Relaxed structures: Cmc21 WP2(010) on P-3m1 BaMg2P2(10-11)

7 cells of WP2(010) on 3 of BaMg2P2(10-11), with [30-1] along [1-10-1]; the film is strained by +4.7% and −4.4% in the plane and +0.2% along its normal. The learned potential PET-MAD placed the film on the substrate, for up to three pairs of terminations. DFT then relaxed up to 6 Å on each side of the interface, with the rest of the substrate held and the rest of the film rigid, and the same atoms of each slab alone.

The interface (21 Ba, 42 Mg, 126 P and 42 W atoms), relaxed in r2SCAN+rVV10:
231
Lattice="-6.525 -8.4632 0 6.525 -8.4632 0 0 0 53.76" pbc="T T F"
Mg 0.001 -13.741 7.117
Mg -2.174 -5.278 7.117
Mg 2.175 -5.278 7.117
P -2.173 -12.518 7.511
P 2.177 -12.518 7.511
P 0.002 -4.054 7.511
Ba -4.348 -10.03 7.62
Ba 0.002 -10.03 7.62
Ba 4.353 -10.03 7.62
P 0 -16.107 7.96
P -2.175 -7.644 7.96
P 2.175 -7.643 7.96
Mg -4.349 -6.472 8.784
Mg 0.001 -6.472 8.784
Mg 4.351 -6.472 8.784
Mg -2.175 -12.075 10.098
Mg 2.175 -12.075 10.098
Mg 0 -3.612 10.098
P -4.351 -10.827 10.852
P 0 -10.827 10.852
P 4.349 -10.827 10.852
Ba 0 -16.855 11.104
Ba -2.175 -8.392 11.104
Ba 2.175 -8.392 11.104
P -4.351 -5.937 11.317
P -0.001 -5.937 11.317
P 4.349 -5.937 11.317
Mg 0 -13.168 12.062
Mg -2.175 -4.705 12.062
Mg 2.175 -4.705 12.062
Mg -4.35 -10.387 13.484
Mg 0 -10.387 13.484
Mg 4.35 -10.387 13.484
P -2.175 -9.149 14.27
P 2.175 -9.149 14.27
P 0 -0.685 14.27
Ba -4.35 -6.708 14.459
Ba 0 -6.708 14.459
Ba 4.35 -6.708 14.459
P 0 -12.73 14.648
P -2.175 -4.267 14.648
P 2.175 -4.267 14.648
Mg -2.175 -11.491 15.435
Mg 2.175 -11.491 15.435
Mg 0 -3.028 15.435
Mg -2.175 -8.71 16.857
Mg 2.175 -8.71 16.857
Mg 0 -0.247 16.857
P -4.35 -7.472 17.644
P 0 -7.472 17.644
P 4.35 -7.472 17.644
Ba 0 -13.494 17.833
Ba -2.175 -5.031 17.833
Ba 2.175 -5.031 17.833
P -2.175 -11.053 18.022
P 2.175 -11.053 18.022
P 0 -2.59 18.022
Mg -4.35 -9.815 18.808
Mg 0 -9.815 18.808
Mg 4.35 -9.815 18.808
Mg -4.35 -7.033 20.231
Mg 0 -7.033 20.231
Mg 4.35 -7.033 20.231
P 0 -14.258 21.017
P -2.175 -5.795 21.017
P 2.175 -5.795 21.017
Ba -2.175 -11.817 21.206
Ba 2.175 -11.817 21.206
Ba 0 -3.354 21.206
P -4.35 -9.376 21.395
P 0 -9.376 21.395
P 4.35 -9.376 21.395
Mg 0 -16.601 22.182
Mg -2.175 -8.138 22.182
Mg 2.175 -8.138 22.182
Mg 0 -13.82 23.604
Mg -2.175 -5.356 23.604
Mg 2.175 -5.356 23.604
P -2.174 -12.575 24.343
P 0 -4.111 24.32
P 2.175 -12.642 24.461
Ba -4.329 -10.131 24.584
Ba -0.008 -10.107 24.607
Ba 4.34 -10.119 24.579
P -0.012 -16.156 24.835
P -2.164 -7.708 24.811
P 2.193 -7.699 24.781
Mg -4.33 -6.558 25.353
Mg 0.014 -6.47 25.54
Mg 4.33 -6.417 25.601
Mg 0.018 -3.594 26.849
Mg -2.163 -12.057 26.904
Mg 2.158 -12.015 27.02
P -0.008 -10.893 27.665
P -4.353 -10.782 27.664
P 4.351 -10.846 27.669
P 0.03 -6 28.038
Ba 6.449 -8.454 28.118
Ba 2.134 -8.439 28.115
P 4.336 -5.888 28.177
Ba -2.074 -8.595 28.544
Mg -2.016 -4.657 28.69
Mg 2.145 -4.696 28.654
P -4.349 -5.87 28.778
Mg -0.183 -13.005 29.093
P -2.095 -10.986 30.878
P 0.633 -9.713 30.898
P -3.993 -6.153 30.938
P -0.247 -15.736 31.01
P 3.484 -8.464 30.991
P 1.58 -3.699 31.012
P -1.242 -4.829 31.06
W -2.979 -12.836 32.23
W -0.161 -11.65 32.238
W 2.595 -10.395 32.237
P -0.837 -14.07 32.334
P 1.932 -12.88 32.282
P -2.697 -9.291 32.303
W 5.419 -9.184 32.267
P 0.08 -8.061 32.343
W -4.818 -8.013 32.272
W -2.044 -6.829 32.261
W 0.741 -5.596 32.258
P 1.009 -1.982 32.346
P 2.881 -6.83 32.382
P -1.807 -3.171 32.396
P 0.065 -16.494 34.022
P -1.789 -11.666 34.002
P 0.995 -10.451 34.01
P 3.782 -9.247 34.017
P -3.652 -6.826 34.008
P -0.874 -5.619 34.019
P 1.926 -4.421 34.004
W 0.76 -14.046 34.202
W -3.902 -10.435 34.202
W -1.12 -9.219 34.215
W 1.679 -8.004 34.227
W 4.485 -6.793 34.231
W -2.988 -4.373 34.215
W -0.175 -3.157 34.228
P -1.236 -13.208 35.415
P 1.551 -11.998 35.412
P 4.352 -10.791 35.422
P -3.11 -8.38 35.417
P -0.315 -7.163 35.421
P 2.491 -5.956 35.424
P 0.634 -1.119 35.42
P 1.09 -14.986 36.541
P -3.57 -11.359 36.541
P -0.774 -10.15 36.541
P 2.022 -8.941 36.541
P 4.819 -7.732 36.541
P -2.638 -5.314 36.541
P 0.158 -4.105 36.541
W -1.593 -12.236 37.702
W 1.203 -11.027 37.702
W 4 -9.818 37.702
W -6.254 -8.609 37.702
W -3.457 -7.4 37.702
W -0.661 -6.191 37.702
W 2.135 -4.982 37.702
P 0.518 -13.477 37.985
P 3.315 -12.268 37.985
P -4.142 -9.85 37.985
P -1.346 -8.641 37.985
P 1.45 -7.432 37.985
P 4.247 -6.223 37.985
P -0.414 -2.596 37.985
P -3.209 -12.266 39.546
P -0.413 -11.057 39.546
P 2.384 -9.848 39.546
P 5.18 -8.639 39.546
P -5.074 -7.43 39.546
P -2.277 -6.221 39.546
P 0.519 -5.011 39.546
W -0.661 -14.653 39.828
W 2.136 -13.444 39.828
W -2.525 -9.817 39.828
W 0.272 -8.608 39.828
W 3.068 -7.399 39.828
W -1.593 -3.772 39.828
W 1.204 -2.563 39.828
P 0.159 -12.566 40.99
P 2.956 -11.357 40.99
P -4.502 -8.939 40.99
P -1.705 -7.73 40.99
P 1.091 -6.521 40.99
P 3.888 -5.312 40.99
P -0.773 -1.685 40.99
P -0.298 -15.628 42.119
P -2.162 -10.792 42.119
P 0.634 -9.583 42.119
P 3.431 -8.374 42.119
P -4.027 -5.956 42.119
P -1.23 -4.747 42.119
P 1.566 -3.538 42.119
W -2.977 -12.834 43.317
W -0.181 -11.625 43.317
W 2.615 -10.416 43.317
W 5.412 -9.207 43.317
W -4.842 -7.998 43.317
W -2.045 -6.789 43.317
W 0.751 -5.58 43.317
P -0.866 -14.068 43.499
P 1.93 -12.858 43.499
P -2.731 -9.231 43.499
P 0.066 -8.022 43.499
P 2.862 -6.813 43.499
P -1.798 -3.186 43.499
P 0.998 -1.977 43.499
W 0.757 -14.044 45.25
W -3.903 -10.417 45.25
W -1.107 -9.208 45.25
W 1.689 -7.999 45.25
W 4.486 -6.79 45.25
W -2.971 -4.372 45.25
W -0.175 -3.163 45.25
P 0.088 -16.497 45.273
P -1.776 -11.661 45.273
P 1.021 -10.452 45.273
P 3.817 -9.243 45.273
P -3.64 -6.825 45.273
P -0.844 -5.616 45.273
P 1.953 -4.407 45.273
P -1.174 -13.353 46.622
P 1.622 -12.144 46.622
P 4.419 -10.935 46.622
P -3.038 -8.517 46.622
P -0.242 -7.308 46.622
P 2.554 -6.099 46.622
P 0.69 -1.262 46.622

The strained slab of Cmc21 WP2(010) alone (84 P and 42 W atoms), relaxed in r2SCAN+rVV10:
126
Lattice="-6.525 -8.4632 0 6.525 -8.4632 0 0 0 28.8" pbc="T T F"
P -0.273 -15.707 6.583
P -2.137 -10.871 6.583
P 0.659 -9.662 6.583
P 3.456 -8.453 6.583
P -4.001 -6.035 6.583
P -1.205 -4.826 6.583
P 1.592 -3.617 6.583
W -2.984 -12.786 7.878
W -0.188 -11.577 7.878
W 2.608 -10.368 7.878
W 5.405 -9.159 7.878
W -4.849 -7.95 7.878
W -2.052 -6.741 7.878
W 0.744 -5.532 7.878
P -0.864 -14.055 7.991
P 1.933 -12.846 7.991
P -2.728 -9.219 7.991
P 0.069 -8.01 7.991
P 2.865 -6.801 7.991
P -1.796 -3.174 7.991
P 1.001 -1.965 7.991
P 0.068 -16.482 9.652
P -1.796 -11.646 9.652
P 1 -10.437 9.652
P 3.797 -9.228 9.652
P -3.66 -6.81 9.652
P -0.864 -5.601 9.652
P 1.933 -4.392 9.652
W 0.754 -14.031 9.854
W -3.906 -10.404 9.854
W -1.11 -9.195 9.854
W 1.687 -7.986 9.854
W 4.483 -6.777 9.854
W -2.974 -4.359 9.854
W -0.178 -3.15 9.854
P -1.238 -13.196 11.059
P 1.558 -11.987 11.059
P 4.355 -10.778 11.059
P -3.102 -8.36 11.059
P -0.306 -7.151 11.059
P 2.491 -5.942 11.059
P 0.626 -1.105 11.059
P 1.093 -14.967 12.177
P -3.567 -11.34 12.177
P -0.771 -10.131 12.177
P 2.026 -8.922 12.177
P 4.822 -7.713 12.177
P -2.635 -5.295 12.177
P 0.161 -4.086 12.177
W -1.59 -12.217 13.338
W 1.207 -11.008 13.338
W 4.003 -9.799 13.338
W -6.251 -8.59 13.338
W -3.454 -7.381 13.338
W -0.658 -6.172 13.338
W 2.139 -4.963 13.338
P 0.522 -13.458 13.621
P 3.318 -12.249 13.621
P -4.139 -9.831 13.621
P -1.343 -8.622 13.621
P 1.454 -7.413 13.621
P 4.25 -6.204 13.621
P -0.411 -2.577 13.621
P -3.206 -12.247 15.182
P -0.409 -11.038 15.182
P 2.387 -9.829 15.182
P 5.183 -8.62 15.182
P -5.07 -7.411 15.182
P -2.274 -6.201 15.182
P 0.523 -4.992 15.182
W -0.657 -14.634 15.463
W 2.139 -13.425 15.463
W -2.522 -9.798 15.463
W 0.275 -8.589 15.463
W 3.071 -7.38 15.463
W -1.589 -3.753 15.463
W 1.207 -2.544 15.463
P 0.163 -12.547 16.626
P 2.959 -11.338 16.626
P -4.498 -8.92 16.626
P -1.702 -7.711 16.626
P 1.095 -6.502 16.626
P 3.891 -5.293 16.626
P -0.77 -1.666 16.626
P -0.295 -15.609 17.755
P -2.159 -10.773 17.755
P 0.637 -9.564 17.755
P 3.434 -8.355 17.755
P -4.023 -5.937 17.755
P -1.227 -4.728 17.755
P 1.569 -3.519 17.755
W -2.974 -12.815 18.953
W -0.178 -11.606 18.953
W 2.619 -10.397 18.953
W 5.415 -9.188 18.953
W -4.838 -7.979 18.953
W -2.042 -6.77 18.953
W 0.754 -5.561 18.953
P -0.863 -14.049 19.135
P 1.933 -12.839 19.135
P -2.727 -9.212 19.135
P 0.069 -8.003 19.135
P 2.865 -6.794 19.135
P -1.795 -3.167 19.135
P 1.001 -1.958 19.135
P 0.092 -16.479 20.909
W 0.761 -14.025 20.886
P -1.772 -11.642 20.909
W -3.9 -10.398 20.886
P 1.024 -10.433 20.909
W -1.104 -9.189 20.886
P 3.82 -9.224 20.909
W 1.693 -7.98 20.886
P -3.637 -6.806 20.909
W 4.489 -6.771 20.886
P -0.84 -5.597 20.909
W -2.968 -4.353 20.886
P 1.956 -4.388 20.909
W -0.172 -3.144 20.886
P -1.171 -13.334 22.258
P 1.626 -12.125 22.258
P 4.422 -10.916 22.258
P -3.035 -8.498 22.258
P -0.239 -7.289 22.258
P 2.558 -6.08 22.258
P 0.694 -1.244 22.258
